Relaxed point defects in ZnGeO3 (R-3)

Each is one defect in a periodic cell, named by the atoms that it adds and removes. Nearby atoms may have rearranged, and its site needn't be the most stable one. Unless it was free, the lattice is the bulk crystal's, which may come from another functional.

O in place of one Zn atom (Ge16O49Zn15, charge +2), loosely relaxed in r2SCAN:
80
Lattice="-4.9663 -8.602 0 -9.9327 0 0 -4.9663 -2.8673 -9.2344" pbc="T T T"
Ge -10.062 -8.52 -9.192
Ge -12.305 -4.266 -9.193
Ge -14.891 -8.601 -9.067
Ge -7.471 -4.29 -9.084
O -13.939 -9.903 -8.16
O -16.566 -8.841 -8.163
O -11.568 -8.772 -8.184
O -9.316 -7.142 -8.181
O -14.299 -7.035 -8.158
O -11.471 -5.593 -8.195
O -6.457 -5.592 -8.167
O -9.09 -4.504 -8.161
O -11.681 -2.803 -8.227
O -6.895 -2.781 -8.16
O -9.019 -10.346 -8.066
O -14.04 -4.037 -8.102
O -4.641 -2.874 -7.63
Zn -12.432 -7.154 -7.354
Zn -7.472 -7.165 -7.381
Zn -9.885 -2.87 -7.314
Zn -12.324 -10.097 -6.469
Zn -17.336 -10.035 -6.384
Zn -14.953 -5.721 -6.397
Zn -9.928 -5.725 -6.436
O -15.527 -10.116 -5.671
O -13.256 -8.431 -5.679
O -8.314 -8.418 -5.713
O -15.88 -7.305 -5.688
O -10.914 -7.264 -5.681
O -13.083 -5.779 -5.694
O -8.097 -5.809 -5.683
O -8.426 -2.993 -5.654
O -10.601 -10.071 -5.61
O -10.778 -4.121 -5.646
O -5.823 -4.148 -5.603
O -13.324 -2.95 -5.601
Ge -14.885 -8.603 -4.77
Ge -9.934 -8.593 -4.769
Ge -12.403 -4.302 -4.735
Ge -7.448 -4.311 -4.744
Ge -12.421 -7.162 -4.488
Ge -7.45 -7.181 -4.483
Ge -4.968 -2.851 -4.518
Ge -9.923 -2.871 -4.44
O -6.465 -8.492 -3.563
O -9.069 -7.358 -3.567
O -14.043 -7.345 -3.555
O -11.425 -8.431 -3.534
O -11.793 -5.668 -3.529
O -6.837 -5.69 -3.533
O -8.948 -4.176 -3.506
O -3.986 -4.176 -3.528
O -11.534 -3.051 -3.514
O -6.596 -3.058 -3.528
O -9.273 -1.356 -3.53
O -4.301 -1.362 -3.54
Zn -5.011 -5.722 -2.913
Zn -7.409 -1.403 -2.916
Zn -9.937 -5.745 -2.799
Zn -2.482 -1.437 -2.791
Zn -14.881 -8.6 -1.888
Zn -9.892 -8.622 -1.931
Zn -12.525 -4.359 -1.886
Zn -7.493 -4.238 -1.874
O -13.015 -8.665 -1.107
O -8.108 -8.673 -1.079
O -10.719 -6.983 -1.102
O -10.672 -4.442 -1.078
O -5.635 -4.33 -1.123
O -5.908 -1.575 -1.122
O -5.836 -7.007 -1.036
O -8.423 -5.806 -1.037
O -3.323 -2.707 -1.037
O -10.907 -1.534 -1.034
O -13.432 -5.946 -0.895
O -8.396 -2.632 -0.906
Ge -12.28 -7.214 -0.224
Ge -7.486 -7.167 -0.152
Ge -10.072 -2.968 -0.228
Ge -4.953 -2.863 -0.142

O in place of one Zn atom (Ge16O49Zn15, charge -2), loosely relaxed in r2SCAN:
80
Lattice="-4.9663 -8.602 0 -9.9327 0 0 -4.9663 -2.8673 -9.2344" pbc="T T T"
Ge -14.959 -8.608 -9.167
Ge -9.918 -8.566 -9.065
Ge -7.369 -4.434 -9.139
Ge -12.374 -4.316 -9.067
O -14.222 -7.163 -8.267
O -6.444 -5.794 -8.253
O -13.99 -4.612 -8.253
O -6.099 -3.325 -8.277
O -14.031 -9.856 -8.237
O -8.947 -9.9 -8.232
O -16.543 -8.779 -8.235
O -11.581 -8.581 -8.248
O -9.231 -7.075 -8.158
O -8.979 -4.478 -8.173
O -11.738 -2.799 -8.168
O -11.377 -5.604 -8.145
O -12.081 -10.978 -7.886
Zn -12.473 -7.105 -7.361
Zn -9.876 -2.837 -7.404
Zn -7.412 -7.23 -7.332
Zn -14.912 -5.533 -6.568
Zn -17.538 -10.12 -6.534
Zn -9.921 -5.748 -6.454
Zn -12.324 -10.023 -6.202
O -15.619 -10.087 -5.699
O -13.273 -8.423 -5.705
O -8.295 -8.409 -5.677
O -15.843 -7.226 -5.693
O -13.065 -5.811 -5.722
O -10.792 -4.133 -5.699
O -8.45 -2.995 -5.683
O -10.522 -10.055 -5.597
O -10.878 -7.286 -5.644
O -8.109 -5.79 -5.649
O -5.871 -4.124 -5.6
O -13.374 -3.023 -5.631
Ge -12.419 -4.317 -4.77
Ge -14.914 -8.593 -4.732
Ge -9.901 -8.596 -4.699
Ge -7.459 -4.282 -4.718
Ge -12.413 -7.181 -4.49
Ge -7.422 -7.15 -4.485
Ge -9.956 -2.857 -4.515
Ge -4.955 -2.873 -4.514
O -6.482 -8.445 -3.583
O -14.011 -7.351 -3.604
O -11.757 -5.676 -3.583
O -8.976 -4.173 -3.568
O -4 -4.218 -3.551
O -11.552 -3.08 -3.563
O -9.281 -1.386 -3.634
O -11.444 -8.48 -3.536
O -9.046 -7.353 -3.526
O -6.802 -5.659 -3.512
O -6.597 -3 -3.54
O -4.26 -1.368 -3.503
Zn -4.942 -5.819 -2.781
Zn -9.928 -5.726 -2.816
Zn -7.533 -1.392 -2.76
Zn -2.383 -1.407 -2.829
Zn -12.442 -4.31 -1.895
Zn -7.36 -4.32 -1.862
Zn -9.829 -8.632 -1.807
O -10.587 -4.414 -1.157
O -10.87 -1.72 -1.201
O -13.047 -8.702 -1.057
O -10.811 -7.027 -1.113
O -13.396 -5.859 -1.118
O -8.451 -5.84 -1.149
O -5.554 -4.333 -1.07
O -8.222 -2.717 -1.131
O -3.334 -2.699 -1.09
O -7.985 -8.67 -0.977
O -5.865 -6.935 -1.023
O -5.888 -1.528 -1.019
Zn -14.95 -8.634 -0.855
Ge -12.427 -7.165 -0.154
Ge -9.85 -2.954 -0.213
Ge -7.511 -7.03 -0.11
Ge -4.927 -2.854 -0.126

O in place of one Zn atom (Ge16O49Zn15, charge +1, atomic moments summing to 0.9 μB), loosely relaxed in r2SCAN:
80
Lattice="-4.9663 -8.602 0 -9.9327 0 0 -4.9663 -2.8673 -9.2344" pbc="T T T"
Ge -10.048 -8.559 -9.179
Ge -12.32 -4.262 -9.171
Ge -14.904 -8.587 -9.075
Ge -7.479 -4.277 -9.078
O -13.956 -9.878 -8.168
O -16.568 -8.821 -8.176
O -11.575 -8.776 -8.184
O -9.311 -7.161 -8.179
O -14.294 -7.021 -8.159
O -11.476 -5.601 -8.186
O -6.463 -5.586 -8.162
O -9.099 -4.513 -8.154
O -11.67 -2.797 -8.239
O -6.937 -2.771 -8.155
O -8.995 -10.266 -8.105
O -14.015 -4.058 -8.093
O -4.676 -2.848 -7.722
Zn -12.432 -7.163 -7.355
Zn -7.465 -7.166 -7.371
Zn -9.882 -2.851 -7.334
Zn -12.31 -10.107 -6.482
Zn -17.361 -10.071 -6.373
Zn -14.941 -5.708 -6.401
Zn -9.928 -5.724 -6.434
O -15.527 -10.121 -5.671
O -13.249 -8.439 -5.682
O -8.305 -8.425 -5.703
O -15.872 -7.305 -5.69
O -10.907 -7.268 -5.681
O -13.078 -5.789 -5.684
O -8.094 -5.812 -5.684
O -8.423 -2.995 -5.652
O -10.588 -10.071 -5.615
O -10.774 -4.124 -5.643
O -5.826 -4.148 -5.607
O -13.319 -2.975 -5.583
Ge -14.881 -8.61 -4.776
Ge -9.927 -8.596 -4.76
Ge -12.401 -4.299 -4.727
Ge -7.439 -4.311 -4.743
Ge -12.418 -7.163 -4.489
Ge -7.444 -7.183 -4.482
Ge -4.953 -2.86 -4.531
Ge -9.92 -2.873 -4.443
O -6.461 -8.497 -3.564
O -14.041 -7.352 -3.558
O -9.065 -7.353 -3.569
O -11.425 -8.433 -3.535
O -11.783 -5.672 -3.529
O -6.827 -5.694 -3.536
O -8.943 -4.181 -3.508
O -3.982 -4.182 -3.513
O -11.519 -3.061 -3.5
O -6.589 -3.06 -3.527
O -9.269 -1.359 -3.53
O -4.311 -1.36 -3.534
Zn -4.999 -5.724 -2.894
Zn -7.406 -1.406 -2.909
Zn -9.934 -5.75 -2.795
Zn -2.487 -1.442 -2.798
Zn -14.887 -8.605 -1.88
Zn -9.909 -8.632 -1.908
Zn -12.513 -4.34 -1.882
Zn -7.491 -4.239 -1.867
O -13.016 -8.664 -1.111
O -8.126 -8.676 -1.087
O -10.734 -6.973 -1.109
O -10.663 -4.416 -1.072
O -5.64 -4.347 -1.103
O -5.921 -1.588 -1.111
O -5.85 -7.009 -1.048
O -8.43 -5.804 -1.041
O -3.332 -2.706 -1.026
O -10.917 -1.526 -1.032
O -13.428 -5.932 -0.934
O -8.39 -2.634 -0.918
Ge -12.299 -7.207 -0.215
Ge -10.063 -2.936 -0.215
Ge -7.498 -7.176 -0.149
Ge -4.961 -2.875 -0.132

O in place of one Zn atom (Ge16O49Zn15, charge -1, atomic moments summing to 0.9 μB), loosely relaxed in r2SCAN:
80
Lattice="-4.9663 -8.602 0 -9.9327 0 0 -4.9663 -2.8673 -9.2344" pbc="T T T"
Ge -7.476 -4.495 -9.214
Ge -14.912 -8.645 -9.114
Ge -9.889 -8.598 -9.077
Ge -12.473 -4.308 -9.065
O -11.574 -8.631 -8.258
O -6.524 -5.839 -8.323
O -13.875 -9.928 -8.178
O -8.908 -9.858 -8.181
O -16.493 -8.821 -8.185
O -14.233 -7.17 -8.23
O -9.267 -7.074 -8.176
O -11.451 -5.612 -8.166
O -14.078 -4.603 -8.208
O -9.063 -4.503 -8.203
O -11.776 -2.823 -8.166
O -11.453 -10.876 -7.933
O -6.558 -3.579 -7.826
Zn -12.459 -7.114 -7.364
Zn -9.933 -2.863 -7.41
Zn -7.441 -7.267 -7.343
Zn -17.545 -10.1 -6.551
Zn -14.876 -5.557 -6.551
Zn -9.908 -5.746 -6.467
Zn -12.341 -9.957 -6.304
O -15.582 -10.081 -5.7
O -13.271 -8.377 -5.691
O -15.852 -7.225 -5.681
O -13.052 -5.792 -5.68
O -8.093 -5.776 -5.653
O -10.761 -4.109 -5.702
O -8.385 -2.957 -5.702
O -10.565 -10.045 -5.554
O -8.288 -8.401 -5.648
O -10.884 -7.271 -5.648
O -13.352 -2.983 -5.594
O -5.801 -4.172 -5.516
Ge -14.907 -8.577 -4.788
Ge -12.39 -4.291 -4.756
Ge -9.915 -8.573 -4.693
Ge -7.433 -4.28 -4.717
Ge -12.406 -7.148 -4.462
Ge -7.431 -7.135 -4.47
Ge -4.945 -2.857 -4.491
Ge -9.911 -2.836 -4.52
O -14.037 -7.34 -3.565
O -11.738 -5.654 -3.559
O -8.952 -4.15 -3.578
O -11.498 -3.062 -3.558
O -9.264 -1.339 -3.59
O -6.456 -8.454 -3.547
O -11.448 -8.445 -3.515
O -9.046 -7.337 -3.513
O -6.815 -5.666 -3.487
O -3.951 -4.172 -3.517
O -6.578 -3.023 -3.51
O -4.285 -1.336 -3.478
Zn -2.429 -1.454 -2.892
Zn -9.914 -5.703 -2.79
Zn -4.948 -5.718 -2.792
Zn -7.442 -1.416 -2.753
Zn -12.411 -4.325 -1.875
Zn -14.915 -8.614 -1.823
Zn -9.871 -8.644 -1.799
Zn -7.408 -4.299 -1.848
O -3.416 -2.714 -1.152
O -13.096 -8.691 -1.06
O -5.808 -6.976 -1.061
O -13.371 -5.859 -1.102
O -8.444 -5.86 -1.123
O -10.562 -4.431 -1.142
O -5.592 -4.376 -1.081
O -8.292 -2.705 -1.11
O -10.915 -1.622 -1.126
O -10.781 -7.049 -1.05
O -5.958 -1.543 -1.042
O -8.003 -8.666 -0.921
Ge -7.44 -7.057 -0.176
Ge -9.908 -2.937 -0.185
Ge -12.435 -7.185 -0.14
Ge -5.016 -2.877 -0.144

O in place of one Ge atom (Ge15O49Zn16, charge +2, atomic moments summing to 3.5 μB), loosely relaxed in r2SCAN:
80
Lattice="-4.9663 -8.602 0 -9.9327 0 0 -4.9663 -2.8673 -9.2344" pbc="T T T"
Ge -14.884 -8.622 -9.073
Ge -9.914 -8.621 -9.058
Ge -12.422 -4.306 -9.083
Ge -7.436 -4.302 -9.094
O -8.947 -9.95 -8.179
O -16.521 -8.798 -8.172
O -11.549 -8.795 -8.156
O -14.232 -7.1 -8.178
O -9.275 -7.102 -8.186
O -6.476 -5.652 -8.223
O -11.436 -5.616 -8.178
O -14.056 -4.479 -8.198
O -9.067 -4.5 -8.202
O -11.744 -2.802 -8.199
O -6.751 -2.813 -8.171
O -13.913 -9.937 -8.14
Zn -12.398 -7.17 -7.41
Zn -7.451 -7.174 -7.414
Zn -9.935 -2.898 -7.414
Zn -4.943 -2.886 -7.142
Zn -9.922 -5.755 -6.558
Zn -17.329 -9.998 -6.512
Zn -12.49 -10.003 -6.498
Zn -14.886 -5.82 -6.541
O -10.629 -9.964 -5.85
O -5.931 -4.246 -5.899
O -13.296 -2.968 -5.802
O -15.517 -10.109 -5.673
O -13.285 -8.362 -5.696
O -8.323 -8.423 -5.7
O -15.881 -7.317 -5.707
O -10.933 -7.225 -5.696
O -8.121 -5.846 -5.74
O -13.114 -5.737 -5.653
O -10.697 -4.116 -5.712
O -8.361 -2.967 -5.64
Ge -7.452 -4.375 -4.854
Ge -12.342 -4.234 -4.905
Ge -14.888 -8.595 -4.756
Ge -9.97 -8.573 -4.812
Ge -7.446 -7.206 -4.513
Ge -12.447 -7.114 -4.472
Ge -9.883 -2.847 -4.472
O -5.096 -3.061 -3.802
O -6.453 -8.47 -3.556
O -11.465 -8.444 -3.604
O -14.051 -7.333 -3.557
O -9.092 -7.289 -3.593
O -6.818 -5.683 -3.618
O -11.851 -5.56 -3.559
O -8.89 -4.165 -3.556
O -11.583 -3.054 -3.608
O -4.351 -4.12 -3.481
O -6.448 -3.149 -3.469
O -9.244 -1.359 -3.547
O -9.172 -9.564 -3.413
Zn -9.967 -5.681 -2.768
Zn -2.409 -1.439 -2.767
Zn -5.108 -5.892 -2.663
Zn -7.442 -1.323 -2.705
Zn -14.9 -8.635 -1.803
Zn -9.911 -8.574 -1.781
Zn -12.368 -4.326 -1.777
Zn -7.494 -4.345 -1.772
O -13.06 -8.677 -1.081
O -10.791 -6.974 -1.069
O -5.813 -6.999 -1.05
O -13.397 -5.854 -1.072
O -10.539 -4.389 -1.079
O -8.295 -2.681 -1.086
O -3.347 -2.706 -1.11
O -10.919 -1.584 -1.103
O -5.95 -1.558 -1.083
O -8.083 -8.675 -1.038
O -8.417 -5.897 -1.034
O -5.651 -4.398 -1.042
Ge -12.425 -7.177 -0.156
Ge -9.916 -2.863 -0.167
Ge -4.965 -2.88 -0.178
Ge -7.427 -7.202 -0.117

O in place of one Ge atom (Ge15O49Zn16, charge -2), loosely relaxed in r2SCAN:
80
Lattice="-4.9663 -8.602 0 -9.9327 0 0 -4.9663 -2.8673 -9.2344" pbc="T T T"
Ge -14.909 -8.617 -9.113
Ge -9.926 -8.623 -9.081
Ge -12.443 -4.307 -9.078
Ge -7.443 -4.289 -9.103
O -6.507 -5.664 -8.251
O -13.931 -9.92 -8.168
O -8.971 -9.948 -8.181
O -16.523 -8.79 -8.17
O -11.58 -8.752 -8.228
O -14.253 -7.111 -8.194
O -9.285 -7.103 -8.181
O -11.448 -5.619 -8.175
O -14.068 -4.485 -8.199
O -9.076 -4.486 -8.186
O -11.732 -2.812 -8.216
O -6.767 -2.802 -8.197
Zn -12.415 -7.166 -7.381
Zn -7.461 -7.166 -7.382
Zn -9.934 -2.884 -7.383
Zn -4.97 -2.858 -6.966
Zn -14.895 -5.78 -6.471
Zn -17.361 -10.026 -6.433
Zn -12.442 -10 -6.448
Zn -9.948 -5.744 -6.441
O -10.663 -9.977 -5.817
O -5.891 -4.25 -5.848
O -13.255 -2.991 -5.812
O -15.515 -10.104 -5.684
O -13.311 -8.377 -5.703
O -8.318 -8.425 -5.683
O -15.896 -7.32 -5.689
O -10.931 -7.264 -5.693
O -13.078 -5.794 -5.687
O -8.122 -5.828 -5.712
O -10.755 -4.125 -5.671
O -8.397 -2.979 -5.685
Ge -7.351 -4.318 -4.868
Ge -9.984 -8.687 -4.808
Ge -14.903 -8.6 -4.754
Ge -12.49 -4.224 -4.805
Ge -7.491 -7.177 -4.488
Ge -12.415 -7.138 -4.49
Ge -9.909 -2.886 -4.488
O -11.494 -8.476 -3.582
O -6.481 -8.485 -3.555
O -14.043 -7.366 -3.557
O -9.112 -7.28 -3.601
O -6.796 -5.677 -3.588
O -11.757 -5.645 -3.581
O -8.875 -4.154 -3.572
O -11.544 -3.039 -3.572
O -9.26 -1.375 -3.564
O -6.556 -3.11 -3.457
O -5.091 -2.911 -3.497
O -3.919 -4.324 -3.442
O -4.322 -1.129 -3.425
Zn -5.006 -5.789 -2.774
Zn -9.931 -5.682 -2.827
Zn -2.511 -1.459 -2.822
Zn -7.452 -1.389 -2.735
Zn -9.93 -8.584 -1.864
Zn -12.441 -4.316 -1.86
Zn -14.918 -8.612 -1.82
Zn -7.46 -4.331 -1.834
O -13.081 -8.681 -1.077
O -8.105 -8.656 -1.054
O -10.808 -6.997 -1.062
O -5.828 -6.978 -1.091
O -8.432 -5.875 -1.069
O -10.581 -4.383 -1.098
O -5.621 -4.379 -1.057
O -8.314 -2.698 -1.076
O -3.352 -2.674 -1.077
O -10.918 -1.567 -1.106
O -5.968 -1.556 -1.062
O -13.384 -5.868 -1.047
Ge -9.942 -2.863 -0.155
Ge -4.971 -2.867 -0.158
Ge -12.434 -7.186 -0.123
Ge -7.438 -7.182 -0.128

O in place of one Ge atom (Ge15O49Zn16, charge -4), loosely relaxed in r2SCAN:
80
Lattice="-4.9663 -8.602 0 -9.9327 0 0 -4.9663 -2.8673 -9.2344" pbc="T T T"
Ge -14.885 -8.587 -9.132
Ge -12.439 -4.281 -9.122
Ge -7.443 -4.257 -9.086
Ge -9.909 -8.593 -9.018
O -6.493 -5.641 -8.253
O -11.642 -2.786 -8.342
O -13.94 -9.897 -8.182
O -8.952 -9.93 -8.157
O -16.499 -8.77 -8.172
O -11.569 -8.771 -8.152
O -14.254 -7.094 -8.192
O -14.07 -4.447 -8.232
O -6.761 -2.767 -8.198
O -9.257 -7.075 -8.1
O -11.444 -5.55 -8.139
O -9.065 -4.449 -8.149
Zn -12.407 -7.126 -7.426
Zn -7.419 -7.12 -7.363
Zn -9.932 -2.859 -7.353
Zn -4.954 -2.847 -6.961
Zn -17.357 -9.932 -6.469
Zn -12.403 -10.01 -6.429
Zn -9.919 -5.772 -6.397
Zn -14.912 -5.721 -6.409
O -13.08 -3.04 -6.184
O -6.036 -4.221 -6.005
O -10.63 -9.989 -5.786
O -13.045 -5.84 -5.816
O -15.534 -10.086 -5.685
O -13.318 -8.408 -5.699
O -8.324 -8.415 -5.65
O -15.9 -7.31 -5.705
O -10.914 -7.287 -5.67
O -8.113 -5.8 -5.683
O -10.722 -4.119 -5.714
O -8.433 -2.939 -5.668
Ge -12.455 -4.196 -4.972
Ge -14.918 -8.594 -4.755
Ge -7.325 -4.229 -4.786
Ge -9.97 -8.726 -4.722
Ge -12.43 -7.131 -4.535
Ge -7.518 -7.148 -4.481
Ge -9.922 -2.878 -4.469
O -4.149 -3.923 -4.215
O -6.494 -8.468 -3.554
O -11.524 -8.429 -3.564
O -14.063 -7.328 -3.601
O -9.124 -7.251 -3.582
O -6.797 -5.702 -3.596
O -11.858 -5.597 -3.645
O -9.045 -4.218 -3.584
O -11.594 -3.012 -3.632
O -9.297 -1.347 -3.54
O -6.746 -3.165 -3.445
O -4.371 -1.161 -3.378
Zn -10.04 -5.709 -2.853
Zn -7.359 -1.474 -2.901
Zn -2.587 -1.46 -2.868
O -4.186 -4.218 -2.805
Zn -5.08 -5.867 -2.708
Zn -9.924 -8.607 -1.856
Zn -12.411 -4.276 -1.86
Zn -7.427 -4.255 -1.914
Zn -14.906 -8.642 -1.831
O -13.079 -8.641 -1.101
O -5.797 -6.97 -1.058
O -10.789 -6.939 -1.119
O -10.59 -4.352 -1.087
O -8.332 -2.68 -1.064
O -10.933 -1.555 -1.107
O -5.964 -1.574 -1.073
O -8.102 -8.614 -1.037
O -13.361 -5.829 -0.975
O -8.383 -5.815 -1.049
O -3.342 -2.632 -1
O -5.71 -4.364 -0.855
Ge -12.417 -7.166 -0.141
Ge -7.432 -7.146 -0.119
Ge -9.938 -2.836 -0.146
Ge -4.971 -2.838 -0.114

O in place of one Ge atom (Ge15O49Zn16, charge -6), loosely relaxed in r2SCAN:
80
Lattice="-4.9663 -8.602 0 -9.9327 0 0 -4.9663 -2.8673 -9.2344" pbc="T T T"
Ge -14.911 -8.585 -9.07
Ge -9.955 -8.612 -9.113
Ge -12.503 -4.294 -9.081
Ge -7.495 -4.303 -9.094
O -14.193 -4.475 -8.342
O -11.66 -2.771 -8.347
O -8.978 -9.917 -8.198
O -16.551 -8.757 -8.16
O -11.587 -8.77 -8.189
O -14.254 -7.089 -8.151
O -9.343 -7.11 -8.165
O -6.542 -5.665 -8.235
O -6.796 -2.825 -8.157
O -13.956 -9.903 -8.129
O -11.528 -5.593 -8.146
O -9.116 -4.478 -8.14
Zn -7.537 -7.138 -7.357
Zn -12.389 -7.15 -7.304
Zn -9.97 -2.883 -7.307
Zn -5.049 -2.905 -7.032
Zn -17.424 -10.074 -6.496
Zn -14.848 -5.788 -6.451
O -13.168 -3.416 -6.538
Zn -12.445 -9.96 -6.331
Zn -9.99 -5.71 -6.228
O -10.633 -10.054 -5.82
O -11.042 -7.205 -5.79
O -5.889 -4.28 -5.829
O -15.505 -10.099 -5.687
O -13.347 -8.367 -5.705
O -8.38 -8.303 -5.746
O -15.898 -7.32 -5.687
O -8.117 -5.769 -5.671
O -10.805 -4.037 -5.676
O -8.398 -2.968 -5.66
O -13.144 -5.736 -5.5
Ge -12.767 -3.841 -4.87
Ge -7.311 -4.253 -4.759
Ge -14.909 -8.609 -4.737
O -3.21 -1.897 -4.74
Ge -9.685 -9.192 -4.599
Ge -7.497 -7.178 -4.497
Ge -12.331 -7.109 -4.462
Ge -9.925 -2.92 -4.45
O -11.468 -8.549 -3.671
O -6.768 -5.73 -3.564
O -8.98 -4.267 -3.594
O -9.265 -1.39 -3.551
O -6.478 -8.495 -3.549
O -14.047 -7.389 -3.527
O -9.021 -7.39 -3.534
O -11.458 -3.143 -3.46
O -11.7 -5.817 -3.376
O -3.889 -4.154 -3.44
O -6.711 -3.176 -3.436
Zn -4.91 -5.662 -2.998
O -4.536 -1.254 -2.951
Zn -7.34 -1.485 -2.859
Zn -2.592 -1.523 -2.864
Zn -9.892 -5.808 -2.844
Zn -12.425 -4.36 -1.999
Zn -14.938 -8.606 -1.871
Zn -7.445 -4.285 -1.913
Zn -10.016 -8.547 -1.727
O -13.114 -8.651 -1.091
O -13.409 -5.846 -1.057
O -8.375 -2.719 -1.091
O -10.997 -1.56 -1.135
O -8.15 -8.628 -0.966
O -10.804 -6.952 -1.031
O -5.857 -7.006 -1.047
O -8.429 -5.842 -1.026
O -10.621 -4.391 -1.041
O -5.657 -4.377 -1.025
O -3.381 -2.726 -0.981
O -6.048 -1.593 -1
Ge -10 -2.867 -0.202
Ge -12.455 -7.158 -0.15
Ge -7.454 -7.174 -0.078
Ge -5.025 -2.868 -0.103

O in place of one Ge atom (Ge15O49Zn16, charge +1, atomic moments summing to 0.9 μB), loosely relaxed in r2SCAN:
80
Lattice="-4.9663 -8.602 0 -9.9327 0 0 -4.9663 -2.8673 -9.2344" pbc="T T T"
Ge -14.888 -8.63 -9.084
Ge -9.914 -8.629 -9.057
Ge -12.422 -4.309 -9.085
Ge -7.428 -4.313 -9.1
O -8.948 -9.952 -8.186
O -13.918 -9.948 -8.152
O -16.519 -8.801 -8.178
O -14.239 -7.113 -8.179
O -9.274 -7.109 -8.177
O -6.48 -5.663 -8.225
O -11.43 -5.621 -8.177
O -14.051 -4.494 -8.199
O -9.061 -4.506 -8.2
O -11.733 -2.811 -8.224
O -6.756 -2.819 -8.184
O -11.55 -8.8 -8.149
Zn -12.409 -7.166 -7.404
Zn -7.444 -7.181 -7.404
Zn -9.944 -2.908 -7.412
Zn -4.926 -2.903 -7.122
Zn -17.336 -10.005 -6.471
Zn -12.512 -10.006 -6.503
Zn -14.902 -5.782 -6.5
Zn -9.919 -5.765 -6.531
O -10.635 -9.899 -5.883
O -5.926 -4.213 -5.856
O -13.281 -2.976 -5.823
O -15.498 -10.098 -5.671
O -13.287 -8.36 -5.69
O -8.32 -8.426 -5.651
O -15.891 -7.308 -5.692
O -10.917 -7.247 -5.676
O -8.123 -5.84 -5.71
O -13.088 -5.742 -5.681
O -10.678 -4.121 -5.702
O -8.361 -2.962 -5.636
Ge -12.352 -4.204 -4.931
Ge -14.89 -8.583 -4.752
Ge -7.432 -4.362 -4.849
Ge -9.945 -8.573 -4.731
Ge -7.453 -7.186 -4.481
Ge -12.443 -7.103 -4.483
Ge -9.88 -2.844 -4.467
O -5.104 -3.082 -3.99
O -11.478 -8.426 -3.579
O -14.056 -7.307 -3.566
O -9.094 -7.276 -3.563
O -6.799 -5.666 -3.591
O -11.861 -5.544 -3.567
O -11.576 -3.037 -3.612
O -6.467 -8.48 -3.548
O -8.87 -4.144 -3.54
O -4.302 -4.048 -3.485
O -6.432 -3.114 -3.471
O -9.238 -1.347 -3.545
O -4.341 -1.16 -3.422
Zn -9.968 -5.67 -2.79
Zn -2.501 -1.442 -2.801
Zn -5.064 -5.835 -2.663
Zn -7.428 -1.334 -2.704
Zn -14.912 -8.642 -1.806
Zn -9.91 -8.578 -1.83
Zn -7.489 -4.351 -1.773
Zn -12.36 -4.32 -1.799
O -13.07 -8.68 -1.085
O -8.085 -8.687 -1.056
O -10.793 -6.982 -1.08
O -5.815 -6.997 -1.059
O -13.394 -5.851 -1.076
O -10.535 -4.395 -1.088
O -8.292 -2.691 -1.081
O -3.345 -2.715 -1.104
O -10.918 -1.596 -1.103
O -5.951 -1.566 -1.086
O -8.412 -5.902 -1.035
O -5.644 -4.405 -1.037
Ge -12.422 -7.185 -0.15
Ge -9.917 -2.87 -0.155
Ge -4.964 -2.882 -0.171
Ge -7.427 -7.211 -0.122

O in place of one Ge atom (Ge15O49Zn16, charge -1, atomic moments summing to 0.9 μB), loosely relaxed in r2SCAN:
80
Lattice="-4.9663 -8.602 0 -9.9327 0 0 -4.9663 -2.8673 -9.2344" pbc="T T T"
Ge -14.922 -8.616 -9.113
Ge -9.942 -8.618 -9.099
Ge -7.447 -4.29 -9.095
Ge -12.45 -4.3 -9.046
O -13.939 -9.922 -8.184
O -8.988 -9.936 -8.187
O -16.531 -8.785 -8.17
O -11.594 -8.747 -8.249
O -14.262 -7.116 -8.198
O -9.303 -7.1 -8.2
O -6.513 -5.66 -8.239
O -11.45 -5.621 -8.173
O -14.079 -4.495 -8.185
O -9.081 -4.489 -8.183
O -11.751 -2.799 -8.201
O -6.778 -2.795 -8.205
Zn -12.43 -7.172 -7.388
Zn -7.471 -7.177 -7.404
Zn -9.941 -2.875 -7.398
Zn -4.957 -2.864 -6.95
Zn -12.434 -10.012 -6.49
Zn -14.884 -5.767 -6.469
Zn -9.984 -5.757 -6.505
Zn -17.356 -10.05 -6.441
O -10.664 -10.009 -5.807
O -5.894 -4.238 -5.802
O -13.261 -3.006 -5.799
O -15.501 -10.11 -5.694
O -8.314 -8.468 -5.661
O -13.297 -8.393 -5.706
O -15.896 -7.319 -5.68
O -10.92 -7.283 -5.704
O -8.16 -5.888 -5.726
O -13.058 -5.805 -5.703
O -10.732 -4.132 -5.671
O -8.38 -2.988 -5.684
Ge -7.417 -4.397 -4.944
Ge -9.997 -8.688 -4.843
Ge -14.891 -8.607 -4.764
Ge -12.449 -4.237 -4.818
Ge -7.476 -7.215 -4.482
Ge -12.411 -7.144 -4.502
Ge -9.89 -2.879 -4.491
O -11.469 -8.473 -3.586
O -6.477 -8.502 -3.551
O -14.032 -7.374 -3.564
O -9.099 -7.356 -3.586
O -11.694 -5.67 -3.609
O -6.799 -5.651 -3.607
O -8.814 -4.149 -3.574
O -11.508 -3.045 -3.581
O -9.263 -1.375 -3.567
O -3.799 -4.388 -3.453
O -6.418 -2.84 -3.492
O -4.342 -1.219 -3.435
O -5.154 -2.782 -3.191
Zn -4.989 -5.773 -2.798
Zn -9.903 -5.712 -2.814
Zn -2.478 -1.484 -2.786
Zn -7.529 -1.263 -2.656
Zn -9.935 -8.564 -1.857
Zn -12.42 -4.327 -1.872
Zn -14.951 -8.595 -1.811
Zn -7.502 -4.337 -1.825
O -13.113 -8.673 -1.053
O -8.107 -8.669 -1.072
O -10.83 -6.991 -1.06
O -5.85 -6.958 -1.114
O -13.4 -5.862 -1.055
O -8.455 -5.889 -1.092
O -10.578 -4.379 -1.104
O -5.649 -4.356 -1.097
O -8.311 -2.687 -1.074
O -3.354 -2.675 -1.08
O -10.922 -1.568 -1.098
O -5.974 -1.519 -1.031
Ge -4.98 -2.859 -0.172
Ge -12.452 -7.171 -0.116
Ge -7.451 -7.185 -0.144
Ge -9.947 -2.866 -0.15
